Relaxed structures from a DFT study of these cases:
- tricarbonyl(trimethylenemethane)ruthenium adsorbed on a full inhibitor layer of butylphosphonic acid (bound by BuPO3H2 + OH* → PC4H10O3* + H2O; 3.4 per nm²), less one molecule per cell, on amorphous SiO2 with 4.1 OH per nm²
- the reaction [C4H10O3P]* + Ru(tmm)(CO)3 → [C4H10O3P]Ru(tmm)(CO)2* + CO (Ru(tmm)(CO)3 = tricarbonyl(trimethylenemethane)ruthenium) at a full inhibitor layer of butylphosphonic acid (bound by BuPO3H2 + OH* → PC4H10O3* + H2O; 3.4 per nm²), less one molecule per cell, on amorphous SiO2 with 4.1 OH per nm²
- the reaction Ru(tmm)(CO)3 → Ru(tmm)(CO)2* + CO (Ru(tmm)(CO)3 = tricarbonyl(trimethylenemethane)ruthenium) at a full inhibitor layer of butylphosphonic acid (bound by BuPO3H2 + OH* → PC4H10O3* + H2O; 3.4 per nm²) on amorphous SiO2 with 4.1 OH per nm²
- the reaction O-H* + Ru(tmm)(CO)3 → O-Ru(CO)3(tmm·H)* (Ru(tmm)(CO)3 = tricarbonyl(trimethylenemethane)ruthenium) at a full inhibitor layer of butylphosphonic acid (bound by BuPO3H2 + OH* → PC4H10O3* + H2O; 3.4 per nm²), less one molecule per cell, on amorphous SiO2 with 4.1 OH per nm²
- tricarbonyl(trimethylenemethane)ruthenium adsorbed on a full inhibitor layer of butylphosphonic acid (bound by BuPO3H2 + OH* → PC4H10O3* + H2O; 3.4 per nm²) on amorphous SiO2 with 4.1 OH per nm²
- the reaction [C4H10O3P]* + Ru(tmm)(CO)3 → [C4H10O3P]Ru(tmm)(CO)2* + CO (Ru(tmm)(CO)3 = tricarbonyl(trimethylenemethane)ruthenium) at a full inhibitor layer of butylphosphonic acid (bound by BuPO3H2 + OH* → PC4H10O3* + H2O; 3.4 per nm²) on amorphous SiO2 with 4.1 OH per nm²
- the reaction O-H* + Ru(tmm)(CO)3 → O-Ru(CO)3(tmm·H)* (Ru(tmm)(CO)3 = tricarbonyl(trimethylenemethane)ruthenium) at a full inhibitor layer of butylphosphonic acid (bound by BuPO3H2 + OH* → PC4H10O3* + H2O; 3.4 per nm²) on amorphous SiO2 with 4.1 OH per nm²

They can include metastable forms and reference structures, such as a clean host or a free molecule. Learned potentials proposed many of the starting structures, and made any amorphous part.

A slab (C23H54O71P4RuSi29), relaxed in r2SCAN+rVV10 with the first 34 atoms held:
182
Lattice="12.0481 0 0 -0.1842 12.0409 0 0 0 30" pbc="T T F"
H 6.495 8.504 6
H 1.397 2.37 6.221
H 5.891 4.253 6.189
H 11.44 11.547 6.236
O 0.269 11.591 6.618
O 0.771 2.226 6.933
O 8.161 3.645 7.092
H 10.633 4.226 7.212
Si 6.606 3.958 7.436
Si 6.571 8.685 7.449
Si 0.771 0.764 7.654
O 7.192 10.182 7.744
H 2.94 4.14 7.884
Si 9.444 3.98 8.027
O 5.941 2.668 8.148
O 7.549 7.546 8.092
O 5.076 8.57 8.086
O 2.237 0.405 8.21
O 6.488 5.182 8.481
O 9.145 0.083 8.704
O 11.695 0.874 8.784
O 9.067 5.368 8.81
O 3.884 10.753 8.875
O 9.703 2.679 8.951
Si 7.654 6.183 8.968
Si 7.948 10.878 9.001
Si 3.326 0.06 9.346
Si 10.2 1.178 9.301
Si 4.285 9.267 9.312
O 8.806 9.659 9.647
O 2.968 8.441 9.835
O 6.863 11.426 10.101
O 5.329 9.28 10.562
O 2.308 11.819 10.685
Si 2.995 4.298 9.332
O 2.981 5.891 9.481
O 4.469 1.167 9.664
Si 5.352 2.525 9.658
O 4.364 3.749 9.984
O 1.788 3.591 10.156
O 7.316 6.463 10.518
Si 2.862 7.03 10.588
O 6.535 2.674 10.765
O 10.335 1.099 10.906
Si 9.214 9.479 11.209
O 1.431 6.825 11.332
O 10.713 9.989 11.454
O 11.729 3.275 11.574
O 4.155 7.03 11.581
Si 1.298 3.308 11.677
O 9.028 7.969 11.732
Si 7.11 11.477 11.715
O 9.041 3.173 11.797
Si 10.452 2.358 11.93
Si 4.99 8.399 11.925
O 7.888 0.889 12.031
Si 7.583 2.468 11.976
Si 7.684 7.088 11.956
Si 2.012 0.289 12.136
O 8.23 10.397 12.087
O 1.968 1.922 12.222
O 0.326 11.816 12.34
O 6.441 7.991 12.504
O 1.702 4.573 12.649
Si 1.178 6.112 12.766
Si 11.448 10.58 12.761
O 5.901 11.233 12.768
O 3.971 9.237 12.863
O 7.997 5.93 13.023
O 11.702 6.151 13.336
O 0.303 9.339 13.278
O 2.744 11.608 13.265
O 10.759 1.787 13.406
O 7.025 2.837 13.459
O 1.948 7.131 13.805
O 10.393 11.199 13.85
Si 3.367 10.272 13.954
Si 10.217 0.653 14.402
Si 1.149 8.473 14.353
Si 5.946 11.317 14.421
Si 8.48 5.727 14.548
H 4.045 6.357 14.642
O 4.992 6.551 14.635
O 8.661 0.976 14.656
O 9.063 4.24 14.739
Si 7.329 1.898 14.755
O 6.127 0.827 14.855
Si 11.261 6.528 14.87
O 9.675 6.788 14.918
O 2.28 9.487 14.894
O 4.55 10.7 14.944
O 7.156 10.436 15.019
O 0.029 7.867 15.368
O 7.232 6.058 15.544
H 9.313 4.136 15.695
H 7.77 10.815 15.661
O 10.958 0.805 15.844
O 11.774 5.31 15.83
P 5.748 6.241 16.004
O 7.355 2.738 16.151
H 6.138 8.547 16.293
O 5.17 5.089 16.732
H 1.295 0.256 16.799
H 3.646 8.073 16.796
H 11.409 10.314 16.885
C 5.778 7.749 16.953
H 5.1 3.513 17.184
O 9.783 4.631 17.245
P 11.26 4.778 17.247
O 8.987 11.684 17.246
P 10.569 0.339 17.315
H 8.331 0.201 17.541
O 5.253 2.576 17.499
O 0.009 3.463 17.452
H 4.523 10.24 17.475
H 1.646 10.769 17.452
P 6.787 2.288 17.572
C 4.421 8.093 17.57
C 11.572 11.087 17.645
C 0.97 11.608 17.64
H 1.853 5.734 17.705
H 6.538 7.606 17.727
H 11.478 2.679 17.772
O 7.07 0.849 17.854
H 11.522 6.964 18.034
H 2.81 1.786 18.06
O 10.627 1.513 18.228
O 9.037 8.3 18.249
C 4.403 9.466 18.24
H 7.431 4.411 18.27
H 4.16 7.317 18.296
C 11.861 5.996 18.416
H 3.683 0.325 18.489
C 1.333 5.98 18.637
H 11.315 10.644 18.611
C 7.508 3.424 18.731
H 3.414 9.616 18.685
C 2.88 0.994 18.807
H 8.573 3.196 18.805
C 1.553 0.263 18.94
H 1.658 6.989 18.907
H 6.475 9.628 18.883
H 3.822 4.842 19.086
H 0.771 0.971 19.229
C 9.425 8.541 19.298
C 5.47 9.643 19.313
H 11.329 5.828 19.358
H 1.465 3.995 19.454
H 7.75 6.092 19.61
H 3.185 1.454 19.749
C 1.76 5.01 19.733
H 1.425 11.555 19.739
H 5.352 10.603 19.819
H 5.734 3.505 19.952
C 3.257 5.064 19.995
C 6.812 3.389 20.093
H 6.064 6.025 20.125
H 5.411 8.847 20.063
H 8.917 11.452 20.123
H 3.557 6.058 20.339
O 1.014 9.024 20.377
C 7.096 5.896 20.463
H 6.966 2.412 20.559
C -0.111 9.013 20.597
H 1.213 5.255 20.651
H 3.554 4.344 20.761
C 9.656 11.207 20.878
H 10.54 11.832 20.894
C 7.312 4.493 21.024
Ru 10.081 9.003 21.038
H 8.375 4.341 21.238
H 7.302 6.662 21.213
H 7.367 9.877 21.209
C 10.098 7.242 21.781
C 8.136 9.664 21.94
H 6.789 4.4 21.981
C 9.222 10.583 22.088
O 10.109 6.2 22.253
H 7.834 9.073 22.796
C 10.269 10.143 22.958
H 11.172 10.736 23.026
H 10.008 9.568 23.837

A slab (C23H54O71P4RuSi29), relaxed in r2SCAN+rVV10 with the first 34 atoms held:
182
Lattice="12.0481 0 0 -0.1842 12.0409 0 0 0 30" pbc="T T F"
H 6.495 8.504 6
H 1.397 2.37 6.221
H 5.891 4.253 6.189
H 11.44 11.547 6.236
O 0.269 11.591 6.618
O 0.771 2.226 6.933
O 8.161 3.645 7.092
H 10.633 4.226 7.212
Si 6.606 3.958 7.436
Si 6.571 8.685 7.449
Si 0.771 0.764 7.654
O 7.192 10.182 7.744
H 2.94 4.14 7.884
Si 9.444 3.98 8.027
O 5.941 2.668 8.148
O 7.549 7.546 8.092
O 5.076 8.57 8.086
O 2.237 0.405 8.21
O 6.488 5.182 8.481
O 9.145 0.083 8.704
O 11.695 0.874 8.784
O 9.067 5.368 8.81
O 3.884 10.753 8.875
O 9.703 2.679 8.951
Si 7.654 6.183 8.968
Si 7.948 10.878 9.001
Si 3.326 0.06 9.346
Si 10.2 1.178 9.301
Si 4.285 9.267 9.312
O 8.806 9.659 9.647
O 2.968 8.441 9.835
O 6.863 11.426 10.101
O 5.329 9.28 10.562
O 2.308 11.819 10.685
Si 2.992 4.297 9.333
O 2.985 5.891 9.476
O 4.47 1.166 9.664
Si 5.351 2.525 9.655
O 4.361 3.746 9.986
O 1.784 3.597 10.164
O 7.312 6.467 10.514
Si 2.866 7.028 10.586
O 6.546 2.679 10.745
O 10.332 1.098 10.909
Si 9.215 9.484 11.21
O 1.435 6.822 11.327
O 10.712 10 11.461
O 11.736 3.255 11.599
O 4.16 7.025 11.577
Si 1.305 3.306 11.688
O 9.028 7.973 11.731
Si 7.108 11.482 11.713
O 9.047 3.171 11.809
Si 10.452 2.346 11.949
Si 7.686 7.088 11.949
Si 4.992 8.397 11.923
O 7.877 0.897 12.036
Si 7.581 2.477 11.967
Si 2.017 0.288 12.141
O 8.228 10.402 12.085
O 1.988 1.923 12.225
O 0.322 11.834 12.352
O 6.444 7.986 12.504
O 1.701 4.576 12.656
Si 1.177 6.116 12.764
O 3.963 9.237 12.847
Si 11.434 10.604 12.77
O 5.896 11.233 12.757
O 8.004 5.91 12.997
O 11.698 6.164 13.322
O 0.296 9.37 13.297
O 2.748 11.601 13.269
O 10.736 1.783 13.436
O 6.99 2.873 13.43
O 1.94 7.142 13.8
O 10.356 11.218 13.841
Si 3.374 10.261 13.953
Si 10.151 0.656 14.42
Si 1.143 8.484 14.354
Si 5.94 11.337 14.407
Si 8.462 5.75 14.533
O 8.604 1.044 14.659
Si 7.258 1.943 14.738
H 4.015 6.564 14.735
O 4.933 6.87 14.747
O 6.067 0.856 14.819
O 9.026 4.264 14.804
Si 11.249 6.546 14.853
O 9.663 6.805 14.87
O 2.293 9.475 14.897
O 4.57 10.671 14.936
O 7.192 10.518 15.003
O 0.019 7.877 15.362
O 7.186 6.103 15.479
H 7.722 10.891 15.722
H 9.26 4.194 15.758
O 11.763 5.323 15.805
O 10.816 0.731 15.904
P 5.766 6.45 16.036
H 1.164 11.605 16.02
O 7.215 2.815 16.116
H 6.421 8.693 16.262
H 3.528 0.79 16.395
H 1.112 1.114 16.801
O 5.124 5.35 16.792
C 1.536 0.118 16.948
C 6.073 7.934 16.971
H 11.176 10.298 17.048
C 3.032 0.232 17.189
H 4.985 3.736 17.195
P 11.302 4.791 17.236
H 4.053 8.692 17.189
H 3.313 11.287 17.24
O 11.892 3.357 17.286
O 8.73 11.749 17.261
P 10.34 0.349 17.371
O 9.823 4.872 17.368
O 9.553 8.196 17.441
P 6.615 2.413 17.538
O 5.096 2.783 17.467
H 8.089 0.281 17.556
H 2.184 5.515 17.647
H 6.926 7.697 17.616
H 11.274 2.648 17.697
O 6.822 0.966 17.832
C 4.915 8.448 17.822
C 11.24 11.051 17.841
H 5.468 10.533 17.951
H 3.243 0.752 18.126
H 0.074 6.828 18.142
C 0.646 11.456 18.105
O 10.405 1.552 18.245
H 7.13 4.531 18.352
C 0.172 5.774 18.426
H 1.195 10.541 18.355
H 4.594 7.657 18.506
H 8.463 3.417 18.604
C 1.639 5.368 18.586
C 9.445 8.158 18.579
C 5.338 9.678 18.622
C 7.38 3.523 18.695
H 10.799 10.604 18.738
H 1.687 4.296 18.797
H 0.872 0.052 18.994
H 4.338 5.517 19.147
H 6.325 9.487 19.059
H 3.356 10.208 19.337
H 11.693 5.659 19.379
H 2.421 7.191 19.435
C 2.333 6.133 19.709
H 7.019 6.532 19.653
C 4.358 10.027 19.732
H 9.179 5.342 19.821
C 3.702 5.551 20.035
H 5.859 2.918 20.133
C 6.903 3.254 20.132
H 7.805 1.311 20.258
H 4.67 10.928 20.264
H 3.606 4.527 20.405
Ru 9.261 8.104 20.481
H 4.28 9.212 20.457
H 1.701 6.108 20.604
C 7.274 7.068 20.559
H 6.913 4.194 20.689
C 9.365 5.879 20.744
C 8.597 9.886 20.694
C 7.775 2.23 20.846
H 4.216 6.134 20.802
H 8.805 2.605 20.876
C 11.096 8.49 20.855
O 8.166 10.933 20.858
H 6.485 7.671 20.993
O 0.153 8.699 21.072
H 10.209 5.546 21.336
C 8.281 6.524 21.417
H 6.271 1.523 22.236
C 7.284 1.934 22.255
C 8.66 7.363 22.511
H 7.927 1.21 22.757
H 7.261 2.842 22.864
H 7.901 7.966 22.993
H 9.496 7.064 23.131

A slab (C16H48O68P4Si29), relaxed in r2SCAN+rVV10 with the first 34 atoms held:
165
Lattice="12.0481 0 0 -0.1842 12.0409 0 0 0 30" pbc="T T F"
H 6.495 8.504 6
H 1.397 2.37 6.221
H 5.891 4.253 6.189
H 11.44 11.547 6.236
O 0.269 11.591 6.618
O 0.771 2.226 6.933
O 8.161 3.645 7.092
H 10.633 4.226 7.212
Si 6.606 3.958 7.436
Si 6.571 8.685 7.449
Si 0.771 0.764 7.654
O 7.192 10.182 7.744
H 2.94 4.14 7.884
Si 9.444 3.98 8.027
O 5.941 2.668 8.148
O 7.549 7.546 8.092
O 5.076 8.57 8.086
O 2.237 0.405 8.21
O 6.488 5.182 8.481
O 9.145 0.083 8.704
O 11.695 0.874 8.784
O 9.067 5.368 8.81
O 3.884 10.753 8.875
O 9.703 2.679 8.951
Si 7.654 6.183 8.968
Si 7.948 10.878 9.001
Si 3.326 0.06 9.346
Si 10.2 1.178 9.301
Si 4.285 9.267 9.312
O 8.806 9.659 9.647
O 2.968 8.441 9.835
O 6.863 11.426 10.101
O 5.329 9.28 10.562
O 2.308 11.819 10.685
Si 2.991 4.295 9.332
O 2.978 5.89 9.476
O 4.468 1.167 9.664
Si 5.35 2.526 9.654
O 4.362 3.749 9.985
O 1.787 3.588 10.161
O 7.32 6.463 10.518
Si 2.862 7.027 10.585
O 6.544 2.679 10.745
O 10.333 1.1 10.908
Si 9.216 9.487 11.21
O 1.43 6.821 11.325
O 10.713 10 11.465
O 11.735 3.262 11.589
O 4.158 7.022 11.575
Si 1.304 3.303 11.685
O 9.031 7.976 11.732
Si 7.108 11.484 11.713
O 9.042 3.176 11.801
Si 10.45 2.355 11.94
Si 4.992 8.393 11.921
O 7.88 0.899 12.033
Si 7.579 2.479 11.966
Si 7.692 7.088 11.953
Si 2.017 0.283 12.143
O 8.226 10.403 12.085
O 1.979 1.918 12.23
O 0.326 11.823 12.359
O 6.442 7.978 12.504
O 1.704 4.573 12.65
Si 1.178 6.113 12.762
O 3.966 9.232 12.848
Si 11.428 10.601 12.779
O 5.895 11.238 12.756
O 8.025 5.926 13.013
O 11.702 6.149 13.334
O 0.273 9.362 13.323
O 2.752 11.595 13.267
O 10.737 1.793 13.426
O 6.988 2.877 13.427
O 1.939 7.141 13.794
O 10.349 11.226 13.841
Si 3.378 10.256 13.953
Si 10.149 0.67 14.41
Si 1.144 8.476 14.362
Si 5.94 11.343 14.407
Si 8.488 5.722 14.542
O 8.602 1.048 14.651
Si 7.257 1.949 14.739
O 6.066 0.862 14.818
O 9.058 4.231 14.756
H 4.076 6.53 14.792
O 4.968 6.9 14.83
Si 11.274 6.513 14.875
O 9.686 6.772 14.929
O 2.295 9.47 14.896
O 4.574 10.669 14.934
O 7.193 10.524 15.003
O 0.038 7.849 15.382
O 7.215 6.038 15.504
H 9.307 4.144 15.71
H 7.731 10.91 15.709
O 11.805 5.287 15.815
O 10.825 0.769 15.885
H 1.202 11.688 15.87
O 7.222 2.823 16.116
P 5.822 6.435 16.093
H 6.549 8.653 16.305
H 3.506 0.895 16.37
H 1.077 1.084 16.816
O 5.157 5.349 16.849
H 11.167 10.257 16.796
C 1.545 0.099 16.856
C 6.182 7.911 17.022
C 3.031 0.266 17.123
H 3.361 11.344 17.121
P 11.306 4.707 17.217
H 4.163 8.674 17.184
O 8.767 11.738 17.237
P 10.396 0.292 17.338
O 11.958 3.299 17.271
H 5.047 3.756 17.271
O 9.823 4.721 17.282
H 8.129 0.274 17.531
O 5.153 2.8 17.542
P 6.664 2.399 17.551
H 11.377 2.574 17.699
H 2.093 5.524 17.681
H 7.022 7.657 17.679
C 11.265 10.925 17.66
O 6.851 0.938 17.792
C 5.016 8.461 17.84
H 5.555 10.551 17.877
C 0.686 11.281 17.923
H 1.238 10.339 18.022
H 3.205 0.738 18.093
H -0.088 6.764 18.2
O 10.544 1.435 18.28
H 7.397 4.472 18.338
C 0.073 5.712 18.459
H 10.835 10.399 18.517
C 1.561 5.394 18.63
H 4.687 7.701 18.554
C 5.408 9.733 18.589
H 8.572 3.217 18.667
C 7.506 3.451 18.713
H 1.664 4.336 18.888
H 0.761 11.789 18.889
H 6.377 9.579 19.077
H 4.236 5.605 19.188
H 3.385 10.241 19.192
H 11.587 5.53 19.396
H 2.301 7.282 19.362
C 4.377 10.13 19.635
C 2.228 6.244 19.707
C 6.964 3.314 20.142
H 5.869 3.36 20.136
C 3.607 5.711 20.074
H 4.636 11.083 20.101
H 7.107 1.17 20.289
H 4.307 9.375 20.422
H 3.526 4.724 20.537
H 1.592 6.263 20.599
H 7.3 4.187 20.712
H 4.117 6.37 20.78
C 7.426 2.048 20.857
H 8.521 2.024 20.86
H 5.8 1.961 22.288
C 6.893 1.968 22.28
H 7.234 1.063 22.785
H 7.221 2.825 22.874

A slab (C16H48O68P4Si29), relaxed in r2SCAN+rVV10 with the first 34 atoms held:
165
Lattice="12.0481 0 0 -0.1842 12.0409 0 0 0 30" pbc="T T F"
H 6.495 8.504 6
H 1.397 2.37 6.221
H 5.891 4.253 6.189
H 11.44 11.547 6.236
O 0.269 11.591 6.618
O 0.771 2.226 6.933
O 8.161 3.645 7.092
H 10.633 4.226 7.212
Si 6.606 3.958 7.436
Si 6.571 8.685 7.449
Si 0.771 0.764 7.654
O 7.192 10.182 7.744
H 2.94 4.14 7.884
Si 9.444 3.98 8.027
O 5.941 2.668 8.148
O 7.549 7.546 8.092
O 5.076 8.57 8.086
O 2.237 0.405 8.21
O 6.488 5.182 8.481
O 9.145 0.083 8.704
O 11.695 0.874 8.784
O 9.067 5.368 8.81
O 3.884 10.753 8.875
O 9.703 2.679 8.951
Si 7.654 6.183 8.968
Si 7.948 10.878 9.001
Si 3.326 0.06 9.346
Si 10.2 1.178 9.301
Si 4.285 9.267 9.312
O 8.806 9.659 9.647
O 2.968 8.441 9.835
O 6.863 11.426 10.101
O 5.329 9.28 10.562
O 2.308 11.819 10.685
Si 2.994 4.295 9.333
O 2.985 5.89 9.481
O 4.471 1.165 9.665
Si 5.354 2.524 9.658
O 4.363 3.745 9.987
O 1.785 3.594 10.16
O 7.315 6.466 10.515
Si 2.864 7.028 10.588
O 6.544 2.675 10.758
O 10.336 1.096 10.909
Si 9.216 9.481 11.207
O 1.432 6.819 11.329
O 10.716 9.994 11.445
O 11.735 3.258 11.598
O 4.158 7.029 11.58
Si 1.303 3.304 11.683
O 9.034 7.97 11.729
Si 7.11 11.479 11.714
O 9.05 3.164 11.818
Si 7.688 7.091 11.949
Si 4.994 8.398 11.923
O 7.887 0.89 12.036
Si 10.456 2.341 11.952
Si 7.584 2.47 11.978
Si 2.014 0.289 12.137
O 8.228 10.396 12.085
O 1.982 1.921 12.224
O 0.324 11.825 12.345
O 6.448 7.994 12.5
O 1.707 4.571 12.652
Si 1.179 6.108 12.764
Si 11.441 10.588 12.755
O 5.901 11.239 12.767
O 3.976 9.24 12.855
O 8.001 5.926 13.01
O 11.704 6.143 13.336
O 0.303 9.349 13.272
O 2.746 11.606 13.264
O 10.758 1.768 13.434
O 7.007 2.853 13.449
O 1.945 7.132 13.8
O 10.367 11.195 13.83
Si 3.373 10.27 13.947
Si 1.146 8.477 14.342
Si 10.184 0.634 14.418
Si 5.942 11.336 14.418
Si 8.473 5.743 14.538
H 4.037 6.471 14.649
O 4.977 6.701 14.648
O 8.64 1.019 14.663
O 6.101 0.848 14.85
Si 7.299 1.927 14.758
O 9.04 4.253 14.757
Si 11.258 6.538 14.864
O 9.671 6.802 14.899
O 2.29 9.474 14.88
O 4.553 10.701 14.94
O 7.171 10.487 15.02
O 0.025 7.877 15.356
O 7.217 6.1 15.515
H 9.278 4.169 15.717
H 7.73 10.87 15.711
O 11.76 5.334 15.848
O 10.885 0.684 15.892
P 5.751 6.351 15.994
O 7.293 2.782 16.147
H 1.208 0.33 16.346
H 6.265 8.628 16.279
H 3.664 0.74 16.668
O 5.133 5.223 16.725
H 3.764 8.314 16.768
C 5.866 7.854 16.943
H 1.851 10.912 16.857
H 5.076 3.693 17.197
O 8.777 11.745 17.235
C 1.556 11.914 17.186
O 9.734 4.757 17.254
P 11.216 4.84 17.268
H 11.353 10.366 17.346
P 10.355 0.394 17.366
C 2.967 0.709 17.505
O 5.194 2.751 17.52
O 11.948 3.492 17.495
H 4.804 10.413 17.475
H 8.109 0.262 17.55
P 6.705 2.375 17.574
C 4.528 8.279 17.552
H 2.683 1.738 17.733
H 1.823 5.996 17.66
H 6.616 7.672 17.719
H 11.306 2.734 17.769
O 6.901 0.92 17.857
C 11.285 11.209 18.042
H 11.457 7.012 18.08
O 10.341 1.657 18.153
C 4.592 9.649 18.227
H 4.209 7.52 18.272
H 3.513 0.32 18.368
H 7.369 4.473 18.391
C 11.839 6.049 18.435
C 0.62 11.783 18.383
C 1.314 6.096 18.626
H 3.597 9.879 18.622
H 8.57 3.234 18.712
C 7.5 3.446 18.745
H 0.674 0.719 18.861
H 3.906 5.097 18.949
H 10.78 10.844 18.941
H 1.58 7.088 19.006
H 6.636 9.63 18.976
H 1.09 11.14 19.134
H 1.624 4.044 19.198
H 11.337 5.849 19.387
C 5.616 9.743 19.351
C 1.836 5.039 19.597
H 5.565 10.719 19.836
C 3.326 5.182 19.87
H 5.846 3.408 20.138
H 5.448 8.973 20.109
C 6.931 3.266 20.153
H 3.553 6.154 20.32
H 7.107 2.239 20.49
H 1.279 5.122 20.537
H 3.673 4.409 20.558
H 7.392 5.267 20.78
C 7.557 4.245 21.139
H 8.642 4.096 21.152
C 6.991 4.093 22.544
H 5.913 4.267 22.55
H 7.165 3.085 22.929
H 7.447 4.799 23.24

A slab (C16H48O68P4Si29), relaxed in r2SCAN+rVV10 with the first 34 atoms held:
165
Lattice="12.0481 0 0 -0.1842 12.0409 0 0 0 30" pbc="T T F"
H 6.495 8.504 6
H 1.397 2.37 6.221
H 5.891 4.253 6.189
H 11.44 11.547 6.236
O 0.269 11.591 6.618
O 0.771 2.226 6.933
O 8.161 3.645 7.092
H 10.633 4.226 7.212
Si 6.606 3.958 7.436
Si 6.571 8.685 7.449
Si 0.771 0.764 7.654
O 7.192 10.182 7.744
H 2.94 4.14 7.884
Si 9.444 3.98 8.027
O 5.941 2.668 8.148
O 7.549 7.546 8.092
O 5.076 8.57 8.086
O 2.237 0.405 8.21
O 6.488 5.182 8.481
O 9.145 0.083 8.704
O 11.695 0.874 8.784
O 9.067 5.368 8.81
O 3.884 10.753 8.875
O 9.703 2.679 8.951
Si 7.654 6.183 8.968
Si 7.948 10.878 9.001
Si 3.326 0.06 9.346
Si 10.2 1.178 9.301
Si 4.285 9.267 9.312
O 8.806 9.659 9.647
O 2.968 8.441 9.835
O 6.863 11.426 10.101
O 5.329 9.28 10.562
O 2.308 11.819 10.685
Si 3.005 4.297 9.329
O 3.005 5.892 9.461
O 4.47 1.164 9.659
Si 5.354 2.519 9.66
O 4.375 3.748 9.987
O 1.797 3.59 10.147
O 7.322 6.452 10.523
Si 2.855 7.022 10.573
O 6.524 2.636 10.789
O 10.333 1.102 10.903
Si 9.186 9.481 11.219
O 1.412 6.802 11.282
O 11.721 3.286 11.536
O 10.667 10.02 11.49
O 4.139 7.028 11.574
Si 1.29 3.313 11.664
O 9.011 7.973 11.744
Si 7.085 11.493 11.708
O 9.026 3.172 11.781
Si 10.448 2.372 11.917
Si 4.982 8.387 11.916
Si 7.589 2.443 11.989
Si 7.685 7.063 11.968
Si 2.001 0.289 12.134
O 7.93 0.871 12.056
O 8.16 10.365 12.107
O 1.952 1.922 12.21
O 0.314 11.816 12.346
O 6.419 7.941 12.516
O 1.69 4.576 12.631
Si 1.17 6.117 12.735
O 5.839 11.328 12.725
Si 11.419 10.603 12.792
O 3.998 9.244 12.871
O 8.044 5.923 13.036
O 11.692 6.153 13.306
O 0.246 9.356 13.329
O 2.733 11.601 13.259
O 10.767 1.812 13.386
O 7.019 2.792 13.483
O 1.928 7.17 13.735
H 5.761 4.276 13.94
O 10.362 11.234 13.875
Si 3.365 10.272 13.955
O 5.33 5.116 14.177
Si 10.288 0.712 14.448
Si 1.134 8.469 14.352
H 7.954 10.33 14.42
Si 5.934 11.309 14.384
Si 8.56 5.619 14.539
O 9.195 4.148 14.574
O 8.738 1.007 14.757
Si 7.377 1.879 14.82
O 6.202 0.784 14.915
Si 11.312 6.464 14.872
O 2.278 9.479 14.881
O 7.113 10.331 14.887
O 4.542 10.725 14.944
O 9.719 6.683 15.002
H 5.669 7.966 14.964
H 4.063 7.241 15.104
O 0.053 7.811 15.377
H 9.574 3.9 15.477
P 5.722 5.687 15.606
O 7.31 5.844 15.571
C 5.037 7.336 15.595
O 11.889 5.223 15.748
O 11.177 0.91 15.782
O 7.333 2.844 16.114
H 11.227 10.168 16.378
H 0.733 11.001 16.37
O 5.272 4.881 16.757
O 10.19 3.731 16.892
H 4.35 8.887 16.895
C 4.893 7.942 16.994
H 6.862 8.8 17.024
C -0.141 10.77 16.988
P 11.499 4.42 17.071
P 11.247 0.285 17.253
O 0.657 3.491 17.319
H 5.168 3.313 17.436
H 4.279 7.28 17.612
H 0.383 2.547 17.653
P 7.086 2.505 17.666
C 6.227 8.204 17.686
O 9.63 11.903 17.657
H 9.042 0.509 17.831
O 5.526 2.462 17.8
H 6.747 7.252 17.845
H 7.722 4.778 17.867
H 0.473 8.959 17.934
O 7.707 1.216 18.05
O 11.954 1.246 18.138
H 10.624 6.334 18.143
H 2.346 10.621 18.113
H 0.337 6.286 18.214
C 0.297 9.997 18.235
C 11.482 5.681 18.344
C 7.694 3.934 18.56
H 8.727 3.702 18.821
H 5.563 9.89 18.872
C 1.564 10.549 18.879
C 6.05 8.922 19.016
H 11.53 9.969 18.966
H 1.384 11.567 19.23
H 5.851 4.549 19.492
H 7.01 9.108 19.5
H 5.433 8.335 19.702
H 2.281 8.661 19.666
C 6.867 4.286 19.797
C 11.419 5.129 19.767
H 10.561 4.457 19.872
H 7.591 6.307 19.879
H 0.261 4.521 19.956
C 2.05 9.67 20.021
H 6.783 3.418 20.458
H 2.954 10.073 20.48
C 7.485 5.454 20.559
H 10.42 6.836 20.606
H 0.121 6.928 20.669
C 11.322 6.245 20.801
H 1.29 9.582 20.801
H 8.499 5.184 20.872
H 5.65 6.148 21.478
C 6.663 5.862 21.772
C 11.299 5.719 22.228
H 7.11 6.711 22.292
H 10.451 5.05 22.388
H 6.58 5.039 22.485
H 0.16 5.157 22.453
H 11.222 6.532 22.951
